Relaxed structures from a DFT study of C on In's site at the P core of the 30° Shockley partial in InP (F-43m)

They can include metastable forms and reference structures, such as a clean host or a free molecule. Learned potentials proposed many of the starting structures, and made any amorphous part.

The defect in the dipole's cell (CIn287P288, net moment 1 μB), relaxed in r2SCAN:
576
Lattice="22.3452 -20.4671 0.9988 21.172 20.4671 -0.9253 0 0 16.707" pbc="T T T"
P 12.993 9.758 -0.394
In 29.904 10.667 -0.354
In 27.549 7.227 -0.263
P 27.513 9.786 -0.269
In 15.424 10.619 -0.272
P 17.896 6.39 -0.223
P 25.143 6.375 -0.2
In 20.318 7.235 -0.192
P 20.297 9.795 -0.21
In 22.712 10.656 -0.211
P 15.465 13.183 -0.25
P 22.733 13.22 -0.177
In 17.891 14.041 -0.178
In 25.142 14.102 -0.22
In 17.964 3.835 -0.15
In 25.217 3.818 -0.137
P 17.975 16.6 -0.087
P 25.224 16.679 -0.145
In 20.401 17.471 -0.075
In 15.785 0.438 0.02
In 22.933 0.409 0.026
P 13.414 -0.471 0.13
In 20.694 -2.987 0.175
In 27.996 -2.987 0.237
In 13.503 -3.028 0.282
P 30.529 -7.247 0.399
P 11.132 -3.925 0.44
P 32.976 -3.748 0.369
In 11.139 -6.469 0.451
In 32.948 -6.33 0.487
P 8.723 -7.252 0.6
In 6.447 -2.832 0.607
P 6.738 -0.146 0.683
In 35.418 -2.927 0.845
In 4.223 0.554 0.863
P 42.995 -0.438 1.075
In 40.593 0.425 1.157
P 35.625 -0.394 1.274
P 4.411 3.064 1.253
In 6.881 3.771 1.375
P 6.945 6.334 1.437
In 35.926 3.892 1.512
P 35.965 6.446 1.551
In 9.367 7.192 1.639
P 33.522 3.128 1.682
In 31.143 7.297 1.692
P 31.125 9.847 1.714
In 11.796 10.667 1.672
P 9.96 -0.592 1.843
P 11.918 2.919 1.784
P 14.248 6.386 1.779
P 28.761 6.39 1.818
P 16.659 9.792 1.825
In 26.311 10.643 1.823
In 14.324 3.835 1.87
In 28.825 3.827 1.882
P 21.525 6.377 1.903
In 16.674 7.235 1.856
In 23.936 7.228 1.887
P 23.905 9.788 1.874
In 19.081 10.642 1.875
P 19.105 13.201 1.91
P 26.302 13.204 1.857
In 21.522 14.061 1.918
P 31.265 -0.457 1.975
P 19.178 2.975 1.959
P 26.426 2.967 1.955
In 21.594 3.82 1.97
P 21.599 16.622 2.005
In 24.014 17.501 1.955
P 24.171 -0.449 2.111
In 19.318 0.423 2.127
In 26.573 0.411 2.071
In 21.946 -16.623 2.249
P 16.905 -0.424 2.168
In 12.256 0.421 2.21
P 19.538 -17.481 2.295
P 22.007 -14.064 2.339
In 24.422 -13.215 2.346
In 21.992 -6.396 2.346
P 21.922 -3.84 2.268
In 17.079 -2.978 2.294
In 24.34 -3.001 2.275
In 33.511 0.66 2.327
In 17.198 -13.189 2.396
P 24.445 -10.657 2.38
P 17.197 -10.633 2.425
In 19.607 -9.794 2.38
In 26.872 -9.831 2.425
P 26.859 -7.268 2.392
P 19.578 -7.237 2.361
In 14.739 -6.395 2.44
P 14.679 -3.836 2.394
P 29.232 -3.848 2.359
In 31.652 -2.955 2.393
In 12.361 -9.781 2.544
In 29.279 -6.406 2.465
In 9.95 -3.088 2.524
P 31.73 -10.701 2.574
P 12.328 -7.221 2.568
P 34.165 -7.225 2.603
In 7.513 -6.378 2.681
P 7.525 -3.809 2.705
In 36.6 -6.399 2.825
P 36.663 -3.839 2.913
In 39.112 -3.006 3.005
P 3.117 -0.405 2.987
In 7.853 0.472 2.961
In 0.68 0.428 3.105
P 39.382 -0.456 3.221
In 36.988 0.379 3.342
P 8.158 2.962 3.473
P 37.1 2.966 3.566
In 34.768 7.285 3.653
In 10.616 3.745 3.801
In 32.379 3.989 3.797
P 10.596 6.322 3.756
P 32.342 6.519 3.783
P 13.012 9.794 3.781
In 29.915 10.677 3.808
In 13.011 7.224 3.852
In 27.554 7.24 3.907
P 27.519 9.799 3.902
In 15.438 10.645 3.905
P 15.462 13.207 3.926
P 15.536 2.971 3.992
P 30.035 2.967 3.958
In 17.961 3.821 4.038
In 25.215 3.82 4.035
P 17.89 6.377 3.957
P 25.149 6.379 3.972
In 20.31 7.225 3.986
P 20.286 9.783 3.966
In 22.7 10.637 3.966
P 22.712 13.196 4.001
In 17.889 14.05 4
In 25.118 14.059 3.962
P 25.178 16.622 4.035
In 30.123 0.385 4.103
P 22.812 2.965 4.065
P 17.958 16.608 4.098
In 20.381 17.474 4.1
P 27.731 -0.457 4.197
P 20.563 -0.438 4.203
In 22.964 0.411 4.188
P 23.143 -17.478 4.336
In 20.709 -2.991 4.349
In 15.674 0.426 4.254
In 18.321 -16.626 4.392
In 25.547 -16.597 4.363
P 25.632 -14.046 4.445
In 20.797 -13.209 4.434
P 23.205 -7.247 4.444
P 25.563 -3.858 4.383
P 18.302 -3.836 4.377
In 27.982 -3.001 4.422
P 13.244 -0.44 4.407
P 18.387 -14.061 4.473
In 28.066 -13.235 4.515
P 28.099 -10.669 4.527
P 20.81 -10.649 4.468
In 15.994 -9.793 4.523
In 23.227 -9.805 4.466
P 15.962 -7.239 4.513
In 18.369 -6.392 4.45
In 25.63 -6.416 4.47
P 32.992 -3.731 4.542
In 13.478 -2.991 4.485
P 13.588 -10.634 4.601
In 30.522 -9.803 4.64
P 30.535 -7.23 4.574
In 11.11 -6.363 4.665
In 32.955 -6.315 4.661
P 11.065 -3.777 4.702
P 8.717 -7.231 4.755
In 6.42 -3.006 4.877
In 35.46 -2.967 5.013
P 6.702 -0.448 5.037
In 4.278 0.445 5.126
In 33.598 0.657 5.126
P 42.934 -0.433 5.237
In 40.529 0.427 5.342
P 4.449 2.994 5.426
P 35.847 -0.467 5.475
In 6.88 3.842 5.531
P 6.936 6.395 5.621
In 35.952 3.906 5.671
P 35.97 6.459 5.734
In 9.37 7.215 5.811
In 11.799 10.68 5.848
P 33.565 3.11 5.856
In 31.133 7.302 5.887
P 31.119 9.847 5.888
P 11.854 2.888 5.96
In 28.812 3.828 6.024
P 14.235 6.363 5.96
P 28.752 6.389 5.99
In 16.662 7.22 6.033
P 16.65 9.78 6
In 26.306 10.62 6.002
P 26.293 13.174 6.037
P 19.192 2.974 6.138
P 26.415 2.964 6.128
In 14.282 3.8 6.054
In 21.605 3.819 6.148
P 21.526 6.373 6.079
In 23.938 7.219 6.062
P 23.899 9.774 6.05
In 19.072 10.628 6.053
P 19.091 13.186 6.085
In 21.505 14.045 6.095
In 23.974 17.477 6.137
P 31.472 -0.381 6.179
P 21.567 16.603 6.176
P 24.14 -0.456 6.303
P 16.971 -0.437 6.299
In 19.365 0.424 6.278
In 26.533 0.408 6.271
In 21.928 -16.619 6.429
P 19.519 -17.48 6.47
P 22.004 -14.06 6.516
In 24.418 -13.199 6.535
P 19.572 -7.233 6.548
In 21.989 -6.398 6.53
P 14.708 -3.857 6.545
P 21.915 -3.842 6.455
P 29.261 -3.82 6.533
In 17.099 -2.99 6.463
In 24.334 -3.008 6.459
In 17.204 -13.183 6.574
P 17.195 -10.626 6.612
P 24.448 -10.643 6.56
In 19.607 -9.791 6.562
In 26.876 -9.815 6.611
P 26.87 -7.252 6.571
In 14.751 -6.412 6.607
In 29.293 -6.384 6.643
In 31.684 -2.907 6.569
In 12.102 0.399 6.587
P 31.733 -10.681 6.75
In 12.369 -9.824 6.695
P 12.353 -7.276 6.693
P 34.164 -7.214 6.78
In 7.523 -6.459 6.882
In 9.921 -3.106 6.917
In 36.599 -6.396 7.015
P 7.526 -3.915 6.953
P 36.652 -3.838 7.12
In 39.092 -2.986 7.192
P 2.992 -0.429 7.162
In 7.689 0.457 7.242
In 0.602 0.435 7.263
P 39.334 -0.434 7.437
In 36.936 0.457 7.591
P 8.096 2.966 7.623
P 9.93 -0.636 7.731
P 37.101 3.016 7.754
In 34.754 7.292 7.839
In 32.363 3.908 7.947
P 10.578 6.325 7.926
In 10.563 3.748 7.969
P 32.346 6.464 7.951
In 12.998 7.222 8.023
P 13.006 9.792 7.956
In 29.904 10.634 7.994
P 29.997 2.999 8.124
P 17.894 6.387 8.133
In 27.546 7.214 8.089
P 20.281 9.78 8.144
P 27.508 9.77 8.083
In 15.434 10.634 8.081
In 22.694 10.625 8.143
P 15.464 13.194 8.104
In 25.098 14.03 8.135
In 30.176 0.449 8.209
P 15.556 2.976 8.161
P 22.81 2.96 8.248
In 17.969 3.836 8.208
In 25.217 3.812 8.217
P 25.139 6.368 8.153
In 20.314 7.225 8.162
P 22.692 13.18 8.178
In 17.888 14.044 8.176
P 25.12 16.581 8.211
P 27.781 -0.442 8.344
P 17.958 16.601 8.265
In 20.379 17.47 8.28
P 20.53 -0.435 8.406
In 15.851 0.442 8.401
In 22.938 0.406 8.383
P 23.138 -17.476 8.504
In 25.56 -16.618 8.516
In 20.695 -2.988 8.533
P 13.515 -0.477 8.518
In 18.333 -16.617 8.578
P 25.634 -14.061 8.616
In 20.804 -13.208 8.615
P 20.818 -10.648 8.645
P 23.214 -7.246 8.622
In 18.354 -6.388 8.636
P 25.577 -3.856 8.561
P 18.284 -3.83 8.573
In 27.996 -2.988 8.593
P 18.394 -14.055 8.652
In 28.061 -13.227 8.712
P 28.096 -10.664 8.716
In 15.976 -9.787 8.708
In 23.235 -9.805 8.652
P 15.942 -7.229 8.71
In 25.64 -6.417 8.655
P 32.98 -3.739 8.723
In 13.538 -3.033 8.654
P 13.562 -10.615 8.803
In 30.52 -9.802 8.82
P 30.532 -7.23 8.754
In 11.169 -6.566 8.833
In 32.952 -6.319 8.842
P 11.22 -4.053 8.849
P 8.734 -7.295 8.947
In 6.338 -3.022 9.043
In 35.423 -2.922 9.198
P 6.382 -0.467 9.185
In 4.055 0.445 9.329
P 42.965 -0.441 9.442
In 40.573 0.425 9.513
P 35.633 -0.389 9.624
P 4.41 2.981 9.605
In 6.861 3.8 9.716
P 6.928 6.359 9.811
In 35.926 3.891 9.868
P 35.964 6.445 9.909
P 9.948 -0.635 9.972
P 33.52 3.13 10.036
In 9.357 7.203 9.989
In 31.143 7.291 10.049
In 11.793 10.672 10.026
P 11.887 2.92 10.091
P 14.242 6.383 10.127
P 31.124 9.838 10.074
In 14.293 3.827 10.211
In 28.825 3.825 10.238
P 28.759 6.387 10.174
In 16.667 7.228 10.211
In 23.933 7.217 10.243
P 16.65 9.785 10.18
P 23.898 9.772 10.228
In 19.071 10.631 10.232
In 26.306 10.62 10.179
P 26.297 13.172 10.207
P 31.267 -0.456 10.33
P 19.179 2.973 10.318
P 26.426 2.965 10.31
In 21.594 3.816 10.326
P 21.521 6.371 10.258
P 19.086 13.188 10.266
In 21.5 14.04 10.276
In 23.959 17.462 10.321
In 26.574 0.409 10.427
P 21.552 16.596 10.36
P 24.172 -0.45 10.47
In 12.21 0.403 10.511
In 19.334 0.424 10.499
P 19.53 -17.481 10.649
In 21.938 -16.622 10.608
P 21.924 -3.84 10.625
In 24.342 -3.003 10.631
P 16.928 -0.423 10.557
P 22.01 -14.064 10.697
In 24.432 -13.224 10.719
P 24.449 -10.665 10.743
In 19.606 -9.795 10.734
P 19.578 -7.238 10.718
In 21.992 -6.396 10.702
P 29.233 -3.85 10.716
In 17.083 -2.977 10.665
In 31.653 -2.956 10.749
In 33.515 0.661 10.679
In 17.197 -13.191 10.75
P 17.195 -10.635 10.781
In 26.88 -9.848 10.814
P 26.863 -7.281 10.761
In 14.733 -6.388 10.809
In 29.28 -6.409 10.828
P 14.683 -3.829 10.784
In 9.95 -3.09 10.823
P 31.727 -10.69 10.929
In 12.362 -9.793 10.924
P 12.332 -7.237 10.978
P 34.163 -7.22 10.958
In 7.524 -6.448 11.038
P 7.555 -3.912 11.067
In 36.598 -6.397 11.181
In 7.75 0.305 11.202
P 36.66 -3.837 11.27
In 39.109 -3.006 11.366
P 2.985 -0.455 11.44
In 0.605 0.426 11.504
P 39.381 -0.457 11.587
In 36.987 0.375 11.701
P 8.14 2.833 11.752
P 37.098 2.962 11.921
In 34.768 7.282 12.015
In 10.556 3.725 12.096
P 10.578 6.304 12.096
P 32.341 6.52 12.142
P 13.002 9.783 12.134
In 32.379 3.989 12.154
In 12.993 7.211 12.195
In 29.921 10.671 12.172
P 15.514 2.975 12.338
P 30.035 2.967 12.313
P 17.882 6.373 12.312
P 25.15 6.378 12.329
In 20.304 7.219 12.341
In 27.554 7.24 12.264
P 20.281 9.776 12.321
P 27.521 9.798 12.262
In 15.428 10.637 12.259
In 22.696 10.629 12.319
P 15.455 13.2 12.283
In 25.117 14.05 12.305
P 22.813 2.966 12.421
In 17.945 3.817 12.389
In 25.216 3.82 12.391
P 22.71 13.186 12.352
In 17.882 14.043 12.359
P 25.172 16.601 12.372
In 22.968 0.413 12.548
In 30.124 0.386 12.458
P 17.95 16.601 12.46
In 20.375 17.464 12.468
P 27.733 -0.458 12.553
P 20.57 -0.439 12.573
In 15.624 0.43 12.603
P 23.135 -17.483 12.691
In 18.318 -16.629 12.748
In 25.563 -16.646 12.706
P 25.565 -3.859 12.739
P 18.307 -3.838 12.742
In 20.712 -2.992 12.708
P 18.386 -14.064 12.826
P 25.64 -14.088 12.811
In 20.795 -13.212 12.788
P 20.81 -10.651 12.821
In 23.225 -9.806 12.821
P 23.206 -7.248 12.798
In 18.37 -6.393 12.808
In 25.631 -6.417 12.829
In 13.429 -2.954 12.842
In 27.984 -3.001 12.777
P 13.165 -0.402 12.76
In 28.089 -13.318 12.938
P 28.107 -10.731 12.914
In 15.994 -9.792 12.881
P 15.964 -7.239 12.874
P 30.532 -7.249 12.935
P 32.989 -3.74 12.899
P 13.59 -10.637 12.977
In 30.517 -9.828 13.008
In 11.082 -6.29 13.037
In 32.95 -6.326 13.02
P 8.722 -7.242 13.13
P 10.996 -3.678 13.082
In 6.38 -2.923 13.119
In 35.457 -2.973 13.372
P 6.873 -0.476 13.449
In 4.442 0.329 13.44
In 33.598 0.652 13.48
P 42.907 -0.445 13.641
In 40.513 0.425 13.722
P 35.846 -0.473 13.833
P 4.428 2.899 13.775
In 6.897 3.531 13.889
In 35.952 3.9 14.027
P 6.967 6.166 14.026
P 35.973 6.451 14.09
P 33.565 3.105 14.21
In 9.349 7.142 14.174
In 31.136 7.308 14.247
In 11.784 10.649 14.206
P 11.809 2.951 14.297
P 14.224 6.367 14.309
P 28.755 6.395 14.347
P 31.12 9.855 14.256
In 14.267 3.809 14.399
In 28.814 3.833 14.38
P 21.526 6.375 14.433
In 16.655 7.221 14.388
In 23.937 7.224 14.417
P 16.648 9.78 14.354
P 23.902 9.781 14.405
In 19.072 10.63 14.408
In 26.307 10.632 14.358
P 19.1 13.188 14.439
P 26.295 13.188 14.391
In 21.517 14.049 14.447
P 31.473 -0.386 14.532
P 19.184 2.974 14.487
P 26.417 2.967 14.483
In 21.599 3.819 14.5
P 21.594 16.607 14.532
In 24.007 17.48 14.486
P 16.938 -0.434 14.643
In 19.341 0.424 14.631
In 26.537 0.412 14.626
P 24.145 -0.452 14.659
P 19.517 -17.482 14.826
In 21.928 -16.623 14.782
P 21.92 -3.842 14.809
In 17.082 -2.987 14.813
In 24.336 -3.004 14.812
P 22 -14.064 14.87
In 17.204 -13.186 14.927
In 24.413 -13.206 14.877
P 24.446 -10.649 14.91
In 19.608 -9.793 14.914
P 26.87 -7.263 14.927
P 19.576 -7.237 14.901
In 21.99 -6.398 14.882
P 14.684 -3.841 14.887
P 29.259 -3.827 14.888
In 31.681 -2.912 14.923
In 12 0.496 14.942
P 17.198 -10.631 14.964
In 26.878 -9.828 14.968
P 12.338 -7.235 15.048
In 14.745 -6.396 14.957
In 29.291 -6.392 14.998
P 31.723 -10.74 15.111
In 12.361 -9.792 15.053
P 34.156 -7.239 15.137
In 7.518 -6.43 15.235
P 7.455 -3.881 15.237
In 9.755 -2.894 15.275
In 36.59 -6.409 15.372
P 36.648 -3.85 15.478
P 3.078 -0.428 15.501
In 39.089 -2.994 15.553
In 0.67 0.428 15.615
P 39.323 -0.441 15.809
In 36.928 0.454 15.953
P 8.108 2.493 16.128
P 37.102 3.011 16.11
In 34.756 7.294 16.188
P 9.611 -0.304 16.336
In 32.364 3.907 16.301
P 10.547 6.235 16.296
P 32.349 6.463 16.306
C 8.065 0.683 16.43
In 10.535 3.633 16.389
In 12.971 7.177 16.382
P 15.543 2.979 16.505
P 29.999 3 16.477
In 30.178 0.45 16.561
P 22.81 2.964 16.6
P 20.524 -0.435 16.75
P 27.784 -0.441 16.697
In 25.564 -16.61 16.833
P 23.15 -17.479 16.855
In 18.334 -16.619 16.933
P 25.577 -3.851 16.911
P 18.283 -3.831 16.915
P 18.391 -14.057 17.006
P 25.634 -14.058 16.956
In 28.08 -13.278 17.036
In 20.799 -13.208 16.966
P 20.816 -10.649 16.998
In 23.23 -9.803 16.997
P 15.946 -7.229 17.05
P 23.213 -7.246 16.973
In 18.357 -6.388 16.984
In 25.636 -6.41 16.999
P 28.102 -10.704 17.059
P 13.566 -10.612 17.143
In 15.98 -9.787 17.055
In 30.518 -9.823 17.169
